Crystal record: BeCu2SiTe4 (I-4)

This crystal was built from BeCu2SnTe4 (I-4; itself a constructed crystal) by replacing Sn by Si.

How was it computed?
Our DFT code relaxed the cell in r2SCAN, with our DFT code's soft PAW datasets, plane waves to 500 eV, Gaussian smearing of 0.1 eV. That geometry also served for the hybrid HSE06 (VASP).

Computing times, on virtual CPUs of a shared AMD EPYC server
Method | k-points | One run
r2SCAN (our DFT code) | 9×9×9 | 3.9 min on 1 CPU
HLE17 (VASP) | 9×9×9 | not given
r2SCAN50+SOC (our DFT code) | 3×3×3 | 3.4 min on 8 CPUs
HSE06 (VASP) | 5×5×5 | not given
One run is the wall time to compute the 8-atom cell from scratch, at fixed geometry with those k-points, plus any analysis of its bands, orbitals and charges, which differs between methods. Semilocal runs correct the energies, forces and stresses of r2SCAN50+SOC (our DFT code) for a coarse k-mesh, and a single run's time leaves them out.

Spin-orbit coupling is left out of the properties listed below, though the crystal holds Te. For the thermal conductivity, force constants were fitted to randomly displaced supercells, with k-meshes of their own, for the phonons' Boltzmann equation with three-phonon, four-phonon and isotope scattering. The crystal is perfect, ordered and at its 0 K volume, and conduction and scattering by electrons are left out. With r2SCAN or PBEsol, half of about 90 measured crystals came within a fifth and nine in ten within a factor of 2, not counting the softest and most anharmonic, for which no value is given. A learned potential lacks long-range dipole forces, and is typically 10 to 25% from DFT.

Where are the atoms?
The crystal is tetragonal (I-4). Its primitive cell in fractional coordinates:
a, b, c = 7.116, 7.116, 7.116 Å; α, β, γ = 131.09°, 131.09°, 71.67°
Be 0.5 0.5 0
Cu 0 0 0
Cu 0.25 0.75 0.5
Si 0.75 0.25 0.5
Te 0.1358 0.6209 0.9979
Te 0.3791 0.3771 0.515
Te 0.6229 0.1379 0.0021
Te 0.8621 0.8642 0.485

What does the calculation predict?
Method | Band gap (eV) | Formation energy (eV/atom) | Volume per atom (Å³) | Mean lattice thermal conductivity at 300 K (W/(m K))
r2SCAN | 0.81 | −0.208 | 25.04 | 11.25
HSE06 | 1.35 | n/a | n/a | n/a

In r2SCAN the gap is indirect; the valence edge is mainly Te p and Cu d; the conduction edge is mainly Te p and Si s. r2SCAN50 typically makes a semiconductor's gap 2.2 eV too wide. The hybrid r2SCAN50+SOC in our DFT code disagrees on the band gap, giving 3.59 eV.

What is known of its stability?
At 0 K, r2SCAN finds no imaginary vibration at the zone centre.